Relaxed structures from a DFT study of Al substituting for Si at the (110) twin boundary in MnP-type NiSi

They can include metastable forms and reference structures, such as a clean host or a free molecule. Learned potentials proposed many of the starting structures, and made any amorphous part.

A slab (AlNi72Si71), relaxed in r2SCAN with the first 24 atoms held:
144
Lattice="5.5689 6.1081 0 -5.5689 6.1081 0 0 0 37.12" pbc="T T F"
Si -1.821 2.359 17.306
Si -1.821 8.467 17.306
Ni 0.339 1.717 17.931
Ni -2.386 4.613 17.909
Ni 3.183 4.613 17.909
Ni 0.339 7.825 17.931
Si 1.032 3.9 18.268
Si 1.032 10.008 18.268
Si -3.737 6.305 18.835
Si 1.832 6.305 18.835
Ni -0.304 5.476 19.248
Ni -3.089 8.527 19.225
Ni 2.48 8.527 19.225
Ni -0.304 11.584 19.248
Si -0.96 3.261 19.644
Si -0.96 9.369 19.644
Si -1.754 6.962 20.218
Si 3.815 6.962 20.218
Ni -2.452 4.786 20.535
Ni 3.117 4.786 20.535
Ni 0.395 1.574 20.56
Ni 0.395 7.682 20.56
Si -4.607 5.432 21.175
Si 0.962 5.431 21.175
Si -1.666 5.73 6.487
Si 3.866 5.724 6.487
Ni 0.266 0.558 6.824
Ni -2.414 3.623 6.936
Ni 3.124 3.649 6.924
Ni 0.271 6.805 6.91
Al 0.856 2.803 7.035
Si 1.012 8.905 7.103
Si 1.712 5.221 7.542
Si -3.827 5.198 7.554
Ni -3.095 7.335 8.002
Ni 2.504 7.357 8.015
Ni -0.375 4.537 8.138
Ni -0.329 10.543 8.08
Si -0.988 6.767 8.703
Si 4.662 6.762 8.661
Si -1.836 2.983 8.984
Si -1.882 9.082 8.958
Ni 0.352 2.328 9.535
Ni -2.464 5.256 9.503
Ni 3.143 5.264 9.461
Ni 0.36 8.416 9.462
Si 0.966 4.554 9.974
Si 0.932 10.647 9.982
Si -3.684 7.004 10.336
Si 1.899 7.002 10.327
Ni 2.456 3.134 10.92
Ni -0.326 6.243 10.868
Ni 5.236 6.246 10.868
Ni 2.448 9.24 10.92
Si -0.942 2.396 11.404
Si -0.926 8.506 11.374
Si -1.854 4.846 11.768
Si 3.715 4.85 11.755
Ni 0.351 4.101 12.248
Ni -2.436 7.095 12.316
Ni 3.128 7.093 12.322
Ni 0.348 10.213 12.253
Si -4.629 6.371 12.768
Si 0.941 6.369 12.767
Si 1.856 2.693 13.179
Si 1.855 8.806 13.177
Ni -0.329 1.974 13.674
Ni -3.116 4.96 13.7
Ni 2.454 4.955 13.692
Ni -0.33 8.082 13.663
Si -0.923 4.232 14.15
Si -0.923 10.34 14.15
Si -1.834 6.657 14.596
Si 3.732 6.654 14.598
Ni -5.216 5.935 15.039
Ni 0.354 5.936 15.035
Ni -2.431 2.81 15.076
Ni -2.429 8.919 15.075
Si 0.944 2.055 15.612
Si 0.941 8.164 15.607
Si -3.678 4.532 15.966
Si 1.893 4.533 15.963
Ni -0.318 3.791 16.379
Ni -0.319 9.898 16.38
Ni -3.12 6.758 16.514
Ni 2.446 6.759 16.515
Si -0.886 6.076 16.999
Si 4.682 6.076 17
Si 1.897 3.034 21.468
Si 1.897 9.143 21.468
Ni -0.342 3.723 21.956
Ni -0.342 9.832 21.956
Ni -3.105 6.86 22.112
Ni 2.463 6.86 22.112
Si -0.892 1.495 22.507
Si -0.891 7.603 22.507
Si -1.838 5.129 22.864
Si 3.731 5.13 22.864
Ni -2.435 2.901 23.431
Ni -5.216 5.883 23.408
Ni 0.353 5.883 23.407
Ni -2.435 9.01 23.431
Si 0.954 3.628 23.863
Si 0.954 9.736 23.864
Si -3.718 7.315 24.341
Si 1.851 7.315 24.341
Ni -0.333 1.936 24.758
Ni -3.113 5.062 24.791
Ni 2.456 5.062 24.791
Ni -0.333 8.044 24.758
Si -0.927 5.799 25.323
Si 4.643 5.799 25.323
Si -1.86 3.339 25.685
Si -1.86 9.448 25.685
Ni 0.35 4.076 26.116
Ni 0.35 10.184 26.116
Ni -2.436 7.199 26.231
Ni 3.133 7.199 26.231
Si 0.909 1.816 26.721
Si 0.909 7.925 26.721
Si -3.726 5.486 27.081
Si 1.842 5.487 27.081
Ni 2.439 3.238 27.599
Ni -0.316 6.191 27.611
Ni 5.253 6.191 27.612
Ni 2.44 9.346 27.6
Si -0.97 3.975 27.994
Si -0.971 10.083 27.993
Si -1.796 7.627 28.52
Si 3.774 7.628 28.52
Ni 0.311 2.348 28.91
Ni -2.43 5.444 28.912
Ni 3.139 5.445 28.91
Ni 0.311 8.457 28.91
Si -4.501 6.296 29.512
Si 1.067 6.295 29.511
Si 1.751 3.905 29.874
Si 1.749 10.013 29.875
Ni -0.296 4.685 30.008
Ni -0.298 10.794 30.007
Ni -3.199 7.905 30.16
Ni 2.37 7.905 30.159
Si -1.512 3.047 30.623
Si -1.51 9.153 30.622

A slab (AlNi72Si71), relaxed in r2SCAN with the first 24 atoms held:
144
Lattice="5.5689 6.1081 0 -5.5689 6.1081 0 0 0 37.12" pbc="T T F"
Si -1.821 2.359 17.306
Si -1.821 8.467 17.306
Ni 0.339 1.717 17.931
Ni -2.386 4.613 17.909
Ni 3.183 4.613 17.909
Ni 0.339 7.825 17.931
Si 1.032 3.9 18.268
Si 1.032 10.008 18.268
Si -3.737 6.305 18.835
Si 1.832 6.305 18.835
Ni -0.304 5.476 19.248
Ni -3.089 8.527 19.225
Ni 2.48 8.527 19.225
Ni -0.304 11.584 19.248
Si -0.96 3.261 19.644
Si -0.96 9.369 19.644
Si -1.754 6.962 20.218
Si 3.815 6.962 20.218
Ni -2.452 4.786 20.535
Ni 3.117 4.786 20.535
Ni 0.395 1.574 20.56
Ni 0.395 7.682 20.56
Si -4.607 5.432 21.175
Si 0.962 5.431 21.175
Si -1.703 5.744 6.586
Ni 0.351 0.817 6.949
Ni 0.295 6.771 6.893
Ni 3.198 3.623 6.982
Ni -2.519 3.658 6.98
Si 1.118 2.886 7.127
Si 0.866 8.949 7.132
Si -3.911 5.254 7.545
Si 1.864 5.297 7.502
Ni -0.292 4.468 8.043
Ni -3.037 7.362 8.06
Ni 2.375 7.477 8.156
Ni -0.364 10.645 8.192
Si 4.501 6.733 8.557
Si -0.905 6.772 8.72
Si -1.817 3.002 8.973
Si -1.853 9.122 9.035
Ni 0.36 2.298 9.416
Ni -2.43 5.258 9.464
Ni 3.094 5.282 9.528
Ni 0.347 8.467 9.55
Si 0.932 4.551 9.955
Si 0.982 10.673 9.995
Si -3.676 7.013 10.333
Si 1.852 7.002 10.382
Ni 5.237 6.247 10.813
Ni 2.433 3.151 10.942
Ni -0.336 6.253 10.895
Ni 2.473 9.243 10.916
Si -0.901 2.383 11.358
Si -0.956 8.511 11.418
Si -1.849 4.846 11.758
Si 3.725 4.857 11.775
Ni 0.346 4.103 12.244
Ni 0.355 10.208 12.247
Ni -2.451 7.094 12.328
Ni 3.143 7.098 12.306
Si -4.644 6.362 12.746
Si 0.943 6.371 12.786
Si 1.846 2.697 13.184
Si 1.864 8.799 13.177
Ni -0.33 1.971 13.659
Ni -3.118 4.954 13.684
Ni 2.454 4.957 13.703
Ni -0.329 8.082 13.682
Si -0.923 4.232 14.146
Si -0.924 10.339 14.149
Si -1.84 6.65 14.601
Si 3.733 6.66 14.591
Ni -5.217 5.934 15.03
Ni 0.351 5.935 15.045
Ni -2.428 2.813 15.078
Ni -2.433 8.915 15.076
Si 0.938 2.054 15.605
Si 0.947 8.162 15.615
Si -3.677 4.536 15.961
Si 1.891 4.529 15.967
Ni -0.319 3.791 16.381
Ni -0.317 9.898 16.376
Ni -3.126 6.759 16.517
Ni 2.451 6.756 16.514
Si -0.89 6.078 17.002
Si 4.686 6.074 16.997
Si 1.899 3.035 21.469
Si 1.891 9.147 21.46
Ni -0.339 3.725 21.953
Ni -0.347 9.836 21.953
Ni -3.106 6.863 22.119
Ni 2.462 6.862 22.107
Si -0.89 1.495 22.505
Si -0.893 7.608 22.51
Si -1.836 5.131 22.856
Si 3.728 5.132 22.865
Ni -2.433 2.909 23.413
Ni -5.214 5.888 23.412
Ni 0.35 5.887 23.413
Ni -2.435 9.014 23.439
Si 0.961 3.632 23.86
Si 0.951 9.734 23.855
Si 1.844 7.328 24.327
Si -3.71 7.318 24.355
Ni -0.322 1.939 24.756
Ni -3.111 5.064 24.782
Ni 2.456 5.069 24.797
Ni -0.341 8.048 24.767
Si -0.922 5.814 25.337
Si 4.629 5.803 25.31
Si -1.83 3.357 25.647
Si -1.87 9.454 25.709
Ni 0.368 4.103 26.113
Ni 0.331 10.193 26.105
Ni 3.129 7.207 26.204
Ni -2.433 7.201 26.26
Si 0.903 1.856 26.745
Si 0.91 7.933 26.72
Si -3.767 5.515 27.031
Si 1.876 5.498 27.118
Ni 2.427 9.395 27.516
Ni 2.445 3.259 27.649
Ni -0.28 6.205 27.644
Ni 5.23 6.22 27.609
Si -0.953 3.968 27.998
Si -0.93 10.104 28.045
Si 3.691 7.692 28.416
Si -1.741 7.679 28.519
Ni -2.417 5.506 28.808
Ni 0.237 2.277 28.979
Ni 3.158 5.427 29.019
Ni 0.372 8.479 28.952
Si -4.444 6.232 29.476
Si 1.018 6.276 29.607
Si 1.986 9.933 29.838
Si 1.665 3.877 29.887
Ni -0.383 4.659 30.038
Ni -3.193 7.917 30.127
Ni -0.159 10.679 30.126
Ni 2.464 7.773 30.222
Si -1.502 9.126 30.693
Al 4.513 6.614 30.779
Si -1.419 2.969 30.957
